Relaxed surfaces of LuCuO3 (Pnma)

Miller indices refer to the conventional cell with roughly a = 5.8 Å, b = 7.1 Å, c = 5.1 Å. A slab's termination, or an adsorbate's site, needn't be the most stable one. Unless it was free, the lattice is the bulk crystal's, which may come from another functional.

A (100) slab (8 Cu, 8 Lu and 24 O atoms), relaxed in r2SCAN+rVV10+U:
40
Lattice="5.106 0 0 0 6.8657 0 0 0 26.3061" pbc="T T F"
O 1.642 3.661 7.714
O 1.642 6.638 7.714
Lu 2.507 1.716 8.195
O 4.469 5.149 8.163
Cu 0.03 3.481 8.532
Cu 0.03 6.817 8.532
O 0.542 1.716 8.884
Lu 2.466 5.149 9.141
O 3.62 0.329 9.526
O 3.62 3.104 9.526
O 1.015 3.785 10.683
O 1.015 6.513 10.683
Lu 4.959 1.716 11.02
O 3.197 5.149 11.302
Cu 2.537 3.443 11.63
Cu 2.537 6.855 11.63
O 1.891 1.716 11.921
Lu 0.11 5.149 12.255
O 4.06 0.355 12.582
O 4.06 3.078 12.582
O 1.507 3.788 13.724
O 1.507 6.511 13.724
Lu 2.663 1.716 14.051
O 4.444 5.149 14.385
Cu 5.09 0.01 14.676
Cu 5.09 3.423 14.676
O 0.644 1.716 15.004
Lu 2.406 5.149 15.286
O 3.568 0.353 15.623
O 3.568 3.08 15.623
O 1.067 3.762 16.78
O 1.067 6.537 16.78
Lu 5.019 1.716 17.165
O 3.095 5.149 17.422
Cu 2.583 0.049 17.774
Cu 2.583 3.384 17.774
O 1.916 1.716 18.143
Lu 5.06 5.149 18.111
O 4.195 0.228 18.592
O 4.195 3.205 18.592

A (201) slab (16 Cu, 16 Lu and 48 O atoms), relaxed in r2SCAN+rVV10+U:
80
Lattice="6.8657 0 0 0 11.9028 0 0 0 25.7326" pbc="T T F"
O 1.327 1.334 7.652
O 1.861 8.348 7.993
Lu 1.776 6.16 8.348
Cu 2.213 11.862 8.289
Lu 5.067 2.95 8.588
O 3.071 4.11 8.65
O 0.219 4.152 8.566
O 3.622 1.165 8.748
Cu 3.515 8.739 8.743
Cu 0.222 8.833 8.736
O 0.582 10.7 8.873
O 3.739 6.947 9.01
O 6.751 7.044 8.977
O 3.258 10.543 8.996
O 5.313 9.192 9.307
Lu 1.579 2.546 9.375
O 6.206 1.486 9.464
Lu 5.279 11.422 9.704
O 5.141 4.256 10.245
Cu 6.839 4.974 10.242
Cu 3.429 4.945 10.298
O 1.715 5.656 10.38
Lu 5.222 7.471 10.805
Lu 1.812 10.481 10.804
O 1.769 0.851 10.888
O 0.446 8.598 11.258
O 3.151 8.574 11.256
Cu 0.024 1.251 11.544
Cu 3.48 1.253 11.53
O 3.123 3.034 11.488
O 0.374 3.051 11.539
O 3.884 11.373 11.542
O 6.557 11.344 11.575
O 3.824 5.844 11.84
O 6.507 5.862 11.807
O 5.16 1.658 12.231
Lu 1.766 6.992 12.185
Lu 5.19 3.871 12.45
O 5.232 8.656 12.735
Cu 0.078 9.397 12.863
Cu 3.511 9.365 12.869
O 1.8 10.106 12.997
Lu 1.757 2.988 13.282
O 1.727 5.201 13.502
Lu 5.199 11.77 13.547
O 0.392 1.015 13.893
O 3.075 0.997 13.925
O 3.807 3.808 14.194
O 6.556 3.825 14.245
Cu 0.047 5.606 14.203
Cu 3.457 5.608 14.189
O 0.451 7.389 14.191
O 3.124 7.417 14.158
O 3.879 10.164 14.475
O 6.584 10.188 14.477
O 5.202 6.008 14.845
Lu 5.245 8.281 14.928
Lu 1.789 11.291 14.927
O 5.147 1.203 15.353
Cu 6.862 1.914 15.435
Cu 3.406 1.885 15.491
O 1.708 2.602 15.488
Lu 1.846 7.339 16.028
O 2.773 5.373 16.268
Lu 5.012 4.313 16.357
O 1.88 9.57 16.426
O 6.691 8.219 16.737
O 0.306 11.815 16.723
O 3.318 11.718 16.756
O 4.015 8.062 16.86
O 0.189 5.694 16.985
Cu 3.655 9.929 16.997
Cu 0.082 10.023 16.99
O 6.504 2.749 17.083
Lu 1.634 3.909 17.145
O 3.651 2.707 17.167
Lu 5.209 0.699 17.385
Cu 5.646 6.9 17.444
O 5.294 10.414 17.74
O 4.76 5.525 18.081

A (301) slab (24 Cu, 24 Lu and 72 O atoms), relaxed in r2SCAN+rVV10+U with the first 53 atoms held:
120
Lattice="6.8657 0 0 0 16.4934 0 0 0 27.1781" pbc="T T F"
O 1.716 11.451 11.406
Cu 0 2.475 11.451
Cu 3.433 2.475 11.451
O 5.149 9.992 11.496
Cu 0 10.722 11.451
Cu 3.433 10.722 11.451
O 3.794 0.708 11.765
O 6.504 0.708 11.765
Lu 5.149 13.211 11.759
Lu 5.149 5.2 11.853
O 0.361 14.398 11.899
O 3.072 14.398 11.899
O 5.149 2.973 11.986
O 1.716 6.719 12.809
Lu 1.716 4.492 12.941
O 3.794 11.787 12.896
O 6.504 11.787 12.896
O 0.361 8.984 13.03
O 3.072 8.984 13.03
Lu 1.716 12.975 13.036
Cu 0 7.217 13.344
Cu 3.433 7.217 13.344
Cu 0 15.464 13.344
Cu 3.433 15.464 13.344
O 1.716 16.194 13.299
O 5.149 14.734 13.389
Lu 5.149 1.459 13.652
O 3.794 5.45 13.658
O 6.504 5.45 13.658
Lu 5.149 9.942 13.746
O 0.361 2.647 13.792
O 3.072 2.647 13.792
O 5.149 7.715 13.879
O 1.716 11.461 14.702
O 3.794 0.036 14.789
O 6.504 0.036 14.789
Lu 1.716 9.234 14.834
Lu 1.716 1.223 14.929
O 0.361 13.727 14.923
O 3.072 13.727 14.923
Cu 0 3.712 15.237
Cu 3.433 3.712 15.237
O 1.716 4.442 15.192
Cu 0 11.959 15.237
Cu 3.433 11.959 15.237
O 5.149 2.983 15.282
Lu 5.149 6.201 15.545
O 3.794 10.192 15.551
O 6.504 10.192 15.551
Lu 5.149 14.684 15.639
O 0.361 7.389 15.685
O 3.072 7.389 15.685
O 5.149 12.458 15.772
O 5.149 0.522 7.66
O 1.716 1.64 7.693
Cu 0.07 0.931 7.905
Cu 3.363 0.931 7.905
O 0.229 4.672 8.146
O 3.204 4.672 8.146
Lu 5.149 3.669 8.296
O 1.716 13.649 8.76
O 3.794 2.216 9.24
O 6.505 2.216 9.24
Lu 1.716 3.4 9.192
Lu 1.716 11.534 9.324
O 0.296 15.955 9.297
O 3.136 15.955 9.297
O 1.716 6.708 9.35
Cu 0.034 14.141 9.431
Cu 3.399 14.141 9.431
Cu 0.046 5.939 9.451
Cu 3.387 5.939 9.451
O 5.149 5.317 9.611
O 0.318 9.645 9.928
O 3.115 9.645 9.928
O 3.663 12.404 9.902
O 6.635 12.404 9.902
Lu 5.149 0.32 10.008
Lu 5.149 8.579 10.04
O 5.149 14.586 9.996
O 1.716 1.965 10.936
O 3.765 7.086 10.871
O 6.533 7.086 10.871
Lu 1.716 16.198 11.034
O 0.352 4.251 11.136
O 3.081 4.251 11.136
Lu 1.716 8.177 11.052
O 3.78 4.794 16.667
O 6.518 4.794 16.667
O 1.716 16.184 16.657
O 0.365 1.948 16.811
O 3.067 1.948 16.811
Lu 1.716 6.009 16.845
Lu 1.716 13.876 16.81
O 1.716 9.192 17.031
O 5.149 7.813 17.09
Cu 0.006 8.5 17.11
Cu 3.427 8.5 17.11
Cu 3.454 0.165 17.167
Cu 6.844 0.165 17.167
O 3.698 14.894 17.329
O 6.601 14.894 17.329
Lu 5.149 11.041 17.443
Lu 5.149 2.898 17.589
O 0.31 12.148 17.624
O 3.123 12.148 17.624
O 5.149 0.688 17.691
Lu 1.716 2.605 18.439
Lu 1.716 10.798 18.391
O 1.716 4.682 18.579
O 0.202 6.788 18.632
O 3.231 6.788 18.632
O 3.769 9.57 18.599
O 6.53 9.57 18.599
Cu 3.493 5.042 19.107
Cu 6.806 5.042 19.107
O 3.667 3.211 19.213
O 6.631 3.211 19.213
Lu 5.149 7.673 19.194
O 5.149 5.532 19.787

A (210) slab (32 Cu, 32 Lu and 96 O atoms), relaxed in r2SCAN+rVV10+U with the first 52 atoms held:
160
Lattice="10.212 0 0 0 15.0314 0 0 0 26.4122" pbc="T T F"
Lu 2.426 7.451 11.693
Lu 7.532 7.451 11.693
Lu 0.127 14.966 11.693
Lu 5.233 14.966 11.693
Cu 0 5.624 11.81
Cu 5.106 5.624 11.81
Cu 2.553 13.139 11.81
Cu 7.659 13.139 11.81
Lu 2.68 3.797 11.926
Lu 7.786 3.797 11.926
Lu 4.979 11.312 11.926
Lu 10.085 11.312 11.926
O 1.525 1.772 12.488
O 6.631 1.772 12.488
O 1.028 9.288 12.488
O 6.134 9.288 12.488
O 0.661 4.183 12.793
O 5.767 4.183 12.793
O 3.581 5.679 12.821
O 8.687 5.679 12.821
O 1.892 11.698 12.793
O 6.998 11.698 12.793
O 4.078 13.194 12.821
O 9.184 13.194 12.821
Cu 0 2.488 13.206
Cu 5.106 2.488 13.206
Cu 2.553 10.003 13.206
Cu 7.659 10.003 13.206
O 4.445 0.793 13.619
O 9.551 0.793 13.619
O 1.028 6.812 13.591
O 6.134 6.812 13.591
O 3.214 8.308 13.619
O 8.32 8.308 13.619
O 1.525 14.328 13.591
O 6.631 14.328 13.591
O 3.581 3.203 13.924
O 8.687 3.203 13.924
O 4.078 10.719 13.924
O 9.184 10.719 13.924
Lu 2.426 1.179 14.486
Lu 7.532 1.179 14.486
Lu 0.127 8.694 14.486
Lu 5.233 8.694 14.486
Cu 2.553 6.867 14.603
Cu 7.659 6.867 14.603
Cu 0 14.383 14.603
Cu 5.106 14.383 14.603
Lu 4.979 5.041 14.719
Lu 10.085 5.041 14.719
Lu 2.68 12.556 14.719
Lu 7.786 12.556 14.719
O 9.942 1.84 7.582
O 2.823 9.356 7.582
O 5.871 4.009 8.011
O 6.894 11.525 8.011
O 7.601 5.809 8.092
O 5.164 13.325 8.092
Cu 10.092 0.22 8.16
O 3.338 6.09 8.173
Cu 2.673 7.736 8.16
O 9.427 13.605 8.173
O 0.882 4.83 8.289
O 1.671 12.346 8.289
O 3.59 0.906 8.503
O 9.175 8.422 8.503
Lu 9.563 6.3 8.719
Lu 3.202 13.816 8.719
Cu 7.46 4.179 8.855
Lu 5.467 5.992 8.945
Cu 5.305 11.694 8.855
Lu 7.298 13.508 8.945
Cu 2.552 4.692 9.066
Cu 0.001 12.207 9.066
Lu 4.977 2.4 9.167
Lu 7.788 9.916 9.167
Lu 0.055 2.981 9.286
Lu 2.498 10.496 9.286
O 6.22 0.487 9.631
O 6.545 8.003 9.631
O 0.869 0.671 9.666
O 1.684 8.187 9.666
O 2.022 3.091 9.938
O 8.921 4.531 9.942
O 0.531 10.607 9.938
O 3.844 12.047 9.942
O 6.979 2.838 10.016
O 4.13 4.425 10.01
O 5.785 10.353 10.016
O 8.635 11.941 10.01
Cu 2.557 1.26 10.244
Cu 10.208 8.775 10.244
Cu 7.704 1.217 10.397
Cu 5.061 8.732 10.397
O 4.405 7.045 10.736
O 8.36 14.561 10.736
O 6.627 5.561 10.845
O 9.586 7.024 10.799
O 6.138 13.077 10.845
O 3.179 14.54 10.799
O 1.608 5.581 10.944
O 0.945 13.097 10.944
O 4.046 1.902 11.128
O 9.2 2.03 11.114
O 8.719 9.418 11.128
O 3.565 9.546 11.114
O 6.172 2.958 15.179
O 6.593 10.473 15.179
O 1.085 2.955 15.279
O 1.468 10.471 15.279
O 4.174 6.951 15.513
O 8.591 14.467 15.513
O 7.018 5.411 15.592
O 1.898 5.451 15.637
O 9.208 6.907 15.583
O 5.747 12.927 15.592
O 0.655 12.967 15.637
O 3.557 14.423 15.583
Cu 7.675 3.705 15.973
Cu 5.09 11.221 15.973
Cu 2.591 3.69 16.131
Cu 10.174 11.206 16.131
O 6.228 0.396 16.294
O 6.537 7.912 16.294
O 3.316 2.004 16.385
O 9.449 9.52 16.385
O 8.229 2.031 16.585
O 4.536 9.547 16.585
O 4.239 4.26 16.745
O 9.188 4.424 16.694
O 8.526 11.775 16.745
O 3.577 11.94 16.694
O 1.092 0.599 16.934
O 1.461 8.115 16.934
Lu 0.1 2.546 17.142
Lu 2.453 10.062 17.142
Lu 5.438 2.333 17.154
Cu 5.034 7.424 17.216
Lu 7.327 9.849 17.154
Cu 7.731 14.94 17.216
Lu 8.014 6.255 17.513
Lu 4.751 13.771 17.513
Cu 2.799 0.742 17.645
Cu 9.966 8.257 17.645
Lu 1.736 6.002 17.745
Lu 0.817 13.518 17.745
O 1.445 3.919 17.978
O 6.449 4.132 18.03
O 1.108 11.435 17.978
O 6.316 11.648 18.03
Cu 5.036 5.248 18.122
Cu 7.729 12.764 18.122
O 3.736 6.568 18.222
O 9.029 14.084 18.222
O 4.464 0.816 18.31
O 8.301 8.332 18.31
O 10.044 6.606 18.414
O 2.721 14.121 18.414
O 6.09 6.67 18.569
O 6.675 14.185 18.569
